Relaxed structures: Pm-3m ScAl3(100) on R3m GeTe(11-20)

9 cells of ScAl3(100) on 6 of GeTe(11-20), with [010] along [5-501]; the film is strained by +3.5% and +0.4% in the plane and −1.1% along its normal. The learned potential PET-MAD placed the film on the substrate, for up to three pairs of terminations. DFT then relaxed up to 6 Å on each side of the interface, with the rest of the substrate held and the rest of the film rigid, and the same atoms of each slab alone.

The strained slab of Pm-3m ScAl3(100) alone (81 Al and 27 Sc atoms), relaxed in r2SCAN+rVV10:
108
Lattice="-3.7575 12.0039 0 -12.9585 0 0 0 0 24" pbc="T T F"
Sc -3.811 0.617 6.894
Sc -12.867 1.951 6.894
Sc -8.966 3.285 6.894
Sc -5.064 4.618 6.894
Sc -14.12 5.952 6.894
Sc -10.218 7.286 6.894
Sc -6.316 8.62 6.894
Sc -15.372 9.954 6.894
Sc -11.471 11.287 6.894
Al -10.291 0.617 6.96
Al -6.389 1.951 6.96
Al -2.487 3.285 6.96
Al -11.543 4.619 6.96
Al -7.641 5.952 6.96
Al -3.739 7.286 6.96
Al -12.796 8.62 6.96
Al -8.894 9.954 6.96
Al -4.992 11.287 6.96
Al -8.339 1.284 8.9
Al -1.86 1.284 8.906
Al -10.916 2.618 8.906
Al -4.438 2.618 8.9
Al -13.494 3.951 8.9
Al -7.014 3.952 8.906
Al -9.592 5.285 8.9
Al -3.113 5.285 8.906
Al -12.169 6.619 8.906
Al -5.69 6.619 8.9
Al -14.746 7.953 8.9
Al -8.267 7.953 8.906
Al -10.845 9.286 8.9
Al -4.365 9.287 8.906
Al -13.421 10.62 8.906
Al -6.942 10.62 8.9
Al -15.999 11.954 8.9
Al -9.52 11.954 8.906
Al -10.291 0.617 10.969
Sc -3.811 0.617 10.955
Sc -12.868 1.95 10.954
Al -6.389 1.951 10.969
Sc -8.966 3.284 10.954
Al -2.487 3.284 10.969
Al -11.543 4.618 10.969
Sc -5.064 4.618 10.954
Sc -14.12 5.952 10.954
Al -7.641 5.952 10.969
Sc -10.218 7.285 10.954
Al -3.739 7.286 10.969
Al -12.796 8.62 10.969
Sc -6.316 8.619 10.955
Sc -15.373 9.953 10.954
Al -8.894 9.953 10.969
Sc -11.471 11.287 10.954
Al -4.992 11.287 10.969
Al -8.341 1.281 12.999
Al -1.859 1.286 12.998
Al -10.916 2.62 12.998
Al -4.439 2.615 12.999
Al -13.495 3.949 12.999
Al -7.014 3.954 12.998
Al -9.593 5.283 12.999
Al -3.112 5.287 12.998
Al -12.168 6.621 12.998
Al -5.691 6.616 12.999
Al -14.748 7.95 12.999
Al -8.267 7.955 12.998
Al -10.846 9.284 12.999
Al -4.365 9.289 12.998
Al -13.421 10.622 12.998
Al -6.944 10.618 12.999
Al -16 11.952 12.999
Al -9.519 11.956 12.998
Sc -3.813 0.615 15.003
Sc -12.87 1.949 15.003
Sc -8.968 3.283 15.003
Sc -5.066 4.617 15.003
Sc -14.122 5.95 15.003
Sc -10.22 7.284 15.003
Sc -6.318 8.618 15.003
Sc -15.375 9.952 15.003
Sc -11.473 11.286 15.003
Al -10.292 0.616 15.066
Al -6.39 1.95 15.066
Al -2.488 3.284 15.066
Al -11.544 4.618 15.066
Al -7.643 5.951 15.066
Al -3.741 7.285 15.066
Al -12.797 8.619 15.066
Al -8.895 9.953 15.066
Al -4.993 11.286 15.066
Al -8.34 1.281 17.065
Al -1.861 1.287 17.071
Al -10.918 2.621 17.071
Al -4.438 2.615 17.065
Al -13.494 3.949 17.065
Al -7.016 3.954 17.071
Al -9.592 5.282 17.065
Al -3.114 5.288 17.071
Al -12.17 6.622 17.071
Al -5.69 6.616 17.065
Al -14.747 7.95 17.065
Al -8.268 7.956 17.071
Al -10.845 9.284 17.065
Al -4.366 9.29 17.071
Al -13.423 10.623 17.071
Al -6.943 10.617 17.065
Al -15.999 11.951 17.065
Al -9.521 11.957 17.071

The interface (81 Al, 66 Ge, 27 Sc and 66 Te atoms), relaxed in r2SCAN+rVV10:
240
Lattice="-3.7575 12.0039 0 -12.9585 0 0 0 0 48" pbc="T T F"
Te -13.173 2.761 7.315
Te -8.854 2.761 7.315
Te -4.534 2.761 7.315
Te -12.892 8.762 7.315
Te -8.573 8.762 7.315
Te -4.253 8.762 7.315
Ge -8.939 0.068 7.585
Ge -4.619 0.068 7.585
Ge -0.3 0.068 7.585
Ge -12.977 6.07 7.585
Ge -8.658 6.07 7.585
Ge -4.338 6.07 7.585
Ge -10.879 2.937 9.196
Ge -6.559 2.937 9.196
Ge -2.24 2.937 9.196
Ge -14.917 8.939 9.196
Ge -10.598 8.939 9.196
Ge -6.278 8.939 9.196
Te -10.875 5.783 9.389
Te -6.555 5.783 9.389
Te -2.236 5.783 9.389
Te -14.913 11.785 9.389
Te -10.594 11.785 9.389
Te -6.274 11.785 9.389
Te -13.136 2.795 11.582
Te -8.817 2.795 11.582
Te -4.497 2.795 11.582
Te -12.855 8.796 11.582
Te -8.536 8.796 11.582
Te -4.216 8.796 11.582
Ge -8.726 0.078 11.661
Ge -4.406 0.078 11.661
Ge -0.087 0.078 11.661
Ge -12.764 6.08 11.661
Ge -8.445 6.08 11.661
Ge -4.125 6.08 11.661
Ge -10.677 2.988 13.646
Ge -6.358 2.988 13.646
Ge -2.038 2.988 13.646
Te -10.825 5.795 13.646
Te -6.506 5.795 13.646
Te -2.186 5.795 13.646
Ge -14.716 8.99 13.646
Ge -10.396 8.99 13.646
Ge -6.077 8.99 13.646
Te -14.864 11.797 13.646
Te -10.544 11.797 13.646
Te -6.225 11.797 13.646
Te -13.126 2.794 15.734
Te -8.806 2.794 15.734
Te -4.487 2.794 15.734
Ge -12.696 5.989 15.734
Ge -8.377 5.989 15.734
Ge -4.057 5.989 15.734
Te -12.845 8.796 15.734
Te -8.525 8.796 15.734
Te -4.206 8.796 15.734
Ge -12.415 11.991 15.734
Ge -8.096 11.991 15.734
Ge -3.776 11.991 15.734
Ge -10.677 2.988 17.822
Ge -6.358 2.988 17.822
Ge -2.038 2.988 17.822
Te -10.825 5.795 17.822
Te -6.506 5.795 17.822
Te -2.186 5.795 17.822
Ge -14.716 8.99 17.822
Ge -10.396 8.99 17.822
Ge -6.077 8.99 17.822
Te -14.864 11.797 17.822
Te -10.544 11.797 17.822
Te -6.225 11.797 17.822
Te -13.126 2.794 19.911
Te -8.806 2.794 19.911
Te -4.487 2.794 19.911
Ge -12.696 5.989 19.911
Ge -8.377 5.989 19.911
Ge -4.057 5.989 19.911
Te -12.845 8.796 19.911
Te -8.525 8.796 19.911
Te -4.206 8.796 19.911
Ge -12.415 11.991 19.911
Ge -8.096 11.991 19.911
Ge -3.776 11.991 19.911
Ge -10.677 2.988 21.999
Ge -6.358 2.988 21.999
Ge -2.038 2.988 21.999
Te -10.825 5.795 21.999
Te -6.506 5.795 21.999
Te -2.186 5.795 21.999
Ge -14.716 8.99 21.999
Ge -10.396 8.99 21.999
Ge -6.077 8.99 21.999
Te -14.864 11.797 21.999
Te -10.544 11.797 21.999
Te -6.225 11.797 21.999
Te -13.107 2.805 24.136
Te -8.76 2.791 24.106
Te -4.413 2.831 24.12
Ge -8.534 5.924 24.109
Te -12.859 8.803 24.118
Te -8.539 8.78 24.06
Te -4.188 8.819 24.084
Ge -12.431 11.937 24.091
Ge -4.3 0.023 24.164
Ge -12.804 5.947 24.195
Ge -4.006 5.976 24.151
Ge -4.038 11.969 24.308
Ge -10.792 3.06 26.004
Te -6.474 5.789 26.021
Ge -14.888 8.99 26.02
Ge -10.461 8.962 26.048
Te -10.801 5.804 26.093
Te -10.489 11.76 26.14
Ge -6.419 3.048 26.201
Ge -2.111 3.12 26.167
Te -2.135 5.863 26.175
Ge -6.263 9.146 26.15
Te -6.218 11.89 26.196
Te -14.882 11.789 26.258
Te -8.439 8.591 28.121
Te -8.704 2.966 28.171
Te -12.972 8.794 28.219
Te -4.442 9.082 28.231
Te -4.344 2.986 28.32
Ge -8.013 5.729 28.303
Te -13.116 3.238 28.446
Ge -12.097 11.402 28.391
Ge -4.427 6.211 28.579
Ge -14.903 11.789 28.963
Ge -8.435 11.6 29.183
Ge -11.054 6.098 29.271
Al -11.875 1.615 30.515
Al -13.177 5.399 30.501
Al -6.505 5.601 30.503
Al -14.345 9.585 30.512
Al -3.892 10.783 30.517
Al -10.535 10.913 30.545
Al -2.664 0.157 30.601
Al -5.344 1.708 30.587
Al -10.437 4.043 30.599
Al -2.706 6.801 30.572
Al -9.077 6.888 30.636
Al -5.23 8.118 30.642
Al -11.697 8.203 30.631
Al -7.81 9.451 30.631
Al -9.263 0.293 30.718
Al -7.89 2.842 30.689
Al -1.522 2.814 30.658
Al -3.987 4.294 30.657
Al -13.668 7.509 32.544
Sc -0.821 0.813 32.595
Al -7.29 0.856 32.606
Al -3.418 2.191 32.593
Al -12.479 3.495 32.569
Sc -5.96 3.563 32.648
Al -8.533 4.864 32.556
Sc -2.04 4.867 32.645
Al -4.606 6.207 32.629
Sc -7.208 7.531 32.643
Sc -3.265 8.842 32.628
Al -9.785 8.858 32.585
Sc -12.359 10.169 32.636
Al -5.869 10.18 32.572
Al -14.952 11.526 32.589
Sc -8.472 11.54 32.593
Sc -9.896 2.206 32.672
Sc -11.132 6.158 32.655
Al -9.228 0.181 34.64
Al -2.762 0.181 34.638
Al -11.829 1.509 34.636
Al -5.33 1.525 34.636
Al -1.431 2.846 34.622
Al -7.912 2.872 34.641
Al -10.491 4.196 34.643
Al -4.006 4.198 34.65
Al -13.062 5.516 34.649
Al -6.592 5.53 34.649
Al -9.171 6.86 34.647
Al -2.677 6.854 34.645
Al -11.75 8.177 34.64
Al -5.25 8.192 34.642
Al -14.305 9.507 34.632
Al -7.828 9.537 34.632
Al -3.944 10.843 34.622
Al -10.405 10.864 34.635
Al -7.284 0.853 36.669
Sc -0.804 0.853 36.662
Sc -9.861 2.186 36.662
Al -3.382 2.187 36.669
Al -12.439 3.521 36.669
Sc -5.959 3.52 36.662
Al -8.537 4.855 36.669
Sc -2.057 4.854 36.662
Sc -11.114 6.188 36.662
Al -4.635 6.188 36.669
Al -13.691 7.522 36.669
Sc -7.212 7.521 36.662
Al -9.789 8.856 36.669
Sc -3.309 8.855 36.662
Sc -12.366 10.189 36.662
Al -5.887 10.19 36.669
Al -14.944 11.523 36.669
Sc -8.464 11.523 36.662
Al -9.233 0.188 38.718
Al -2.754 0.192 38.717
Al -11.811 1.526 38.717
Al -5.331 1.522 38.718
Al -7.909 2.86 38.717
Al -1.429 2.856 38.718
Al -10.485 4.19 38.718
Al -4.007 4.193 38.717
Al -13.063 5.527 38.717
Al -6.583 5.524 38.718
Al -9.161 6.861 38.717
Al -2.682 6.857 38.718
Al -11.738 8.191 38.718
Al -5.259 8.195 38.717
Al -14.316 9.528 38.717
Al -7.836 9.525 38.718
Al -10.414 10.862 38.717
Al -3.934 10.859 38.718
Al -7.281 0.856 40.717
Sc -0.803 0.855 40.703
Sc -9.859 2.189 40.703
Al -3.379 2.19 40.717
Al -12.435 3.523 40.717
Sc -5.957 3.523 40.703
Al -8.533 4.857 40.717
Sc -2.055 4.856 40.703
Sc -11.112 6.19 40.703
Al -4.631 6.191 40.717
Al -13.688 7.525 40.717
Sc -7.21 7.524 40.703
Al -9.786 8.858 40.717
Sc -3.308 8.858 40.703
Sc -12.364 10.191 40.703
Al -5.884 10.192 40.717
Al -14.94 11.526 40.717
Sc -8.463 11.525 40.703

The strained slab of Pm-3m ScAl3(100) alone (81 Al and 27 Sc atoms), relaxed in r2SCAN+rVV10:
108
Lattice="-3.7575 12.0039 0 -12.9585 0 0 0 0 24" pbc="T T F"
Al -9.226 0.194 6.901
Al -2.746 0.195 6.895
Al -11.803 1.529 6.895
Al -5.324 1.527 6.901
Al -7.901 2.863 6.895
Al -1.422 2.861 6.901
Al -10.479 4.195 6.901
Al -3.999 4.197 6.895
Al -13.055 5.53 6.895
Al -6.577 5.529 6.901
Al -9.153 6.864 6.895
Al -2.675 6.862 6.901
Al -11.731 8.196 6.901
Al -5.251 8.198 6.895
Al -14.308 9.532 6.895
Al -7.829 9.53 6.901
Al -10.406 10.866 6.895
Al -3.927 10.864 6.901
Al -7.275 0.861 8.919
Al -3.373 2.195 8.919
Al -12.429 3.528 8.919
Al -8.527 4.862 8.919
Al -4.625 6.196 8.919
Al -13.682 7.53 8.919
Al -9.78 8.863 8.919
Al -5.878 10.197 8.919
Al -14.934 11.531 8.919
Sc -0.795 0.861 8.971
Sc -9.852 2.195 8.971
Sc -5.95 3.528 8.971
Sc -2.048 4.862 8.971
Sc -11.104 6.196 8.971
Sc -7.202 7.529 8.971
Sc -3.3 8.863 8.971
Sc -12.357 10.197 8.971
Sc -8.455 11.531 8.971
Al -9.225 0.193 10.976
Al -2.746 0.194 10.989
Al -11.803 1.527 10.989
Al -5.323 1.527 10.976
Al -7.901 2.861 10.989
Al -1.421 2.861 10.976
Al -10.478 4.195 10.976
Al -3.999 4.195 10.989
Al -13.055 5.529 10.989
Al -6.576 5.529 10.976
Al -9.153 6.863 10.989
Al -2.674 6.862 10.976
Al -11.73 8.196 10.976
Al -5.251 8.196 10.989
Al -14.307 9.53 10.989
Al -7.828 9.53 10.976
Al -10.405 10.864 10.989
Al -3.926 10.864 10.976
Al -7.274 0.861 13.024
Sc -0.794 0.86 13.017
Sc -9.851 2.194 13.017
Al -3.372 2.194 13.024
Al -12.429 3.528 13.024
Sc -5.949 3.527 13.017
Al -8.527 4.862 13.024
Sc -2.047 4.861 13.017
Sc -11.104 6.195 13.017
Al -4.625 6.196 13.024
Al -13.681 7.529 13.024
Sc -7.202 7.529 13.017
Al -9.779 8.863 13.024
Sc -3.3 8.863 13.017
Sc -12.356 10.196 13.017
Al -5.877 10.197 13.024
Al -14.934 11.531 13.024
Sc -8.454 11.53 13.017
Al -9.223 0.196 15.073
Al -2.744 0.199 15.072
Al -11.801 1.533 15.072
Al -5.321 1.53 15.073
Al -7.899 2.867 15.072
Al -1.419 2.863 15.073
Al -10.475 4.197 15.073
Al -3.997 4.201 15.072
Al -13.053 5.535 15.072
Al -6.573 5.531 15.073
Al -9.151 6.868 15.072
Al -2.672 6.865 15.073
Al -11.728 8.198 15.073
Al -5.249 8.202 15.072
Al -14.306 9.536 15.072
Al -7.826 9.532 15.073
Al -10.404 10.87 15.072
Al -3.924 10.866 15.073
Al -7.271 0.863 17.072
Sc -0.793 0.863 17.057
Sc -9.849 2.196 17.057
Al -3.369 2.197 17.072
Al -12.425 3.531 17.072
Sc -5.947 3.53 17.057
Al -8.523 4.864 17.072
Sc -2.045 4.864 17.057
Sc -11.102 6.197 17.057
Al -4.621 6.198 17.072
Al -13.678 7.532 17.072
Sc -7.2 7.531 17.057
Al -9.776 8.866 17.072
Sc -3.298 8.865 17.057
Sc -12.354 10.199 17.057
Al -5.874 10.2 17.072
Al -14.93 11.533 17.072
Sc -8.453 11.533 17.057
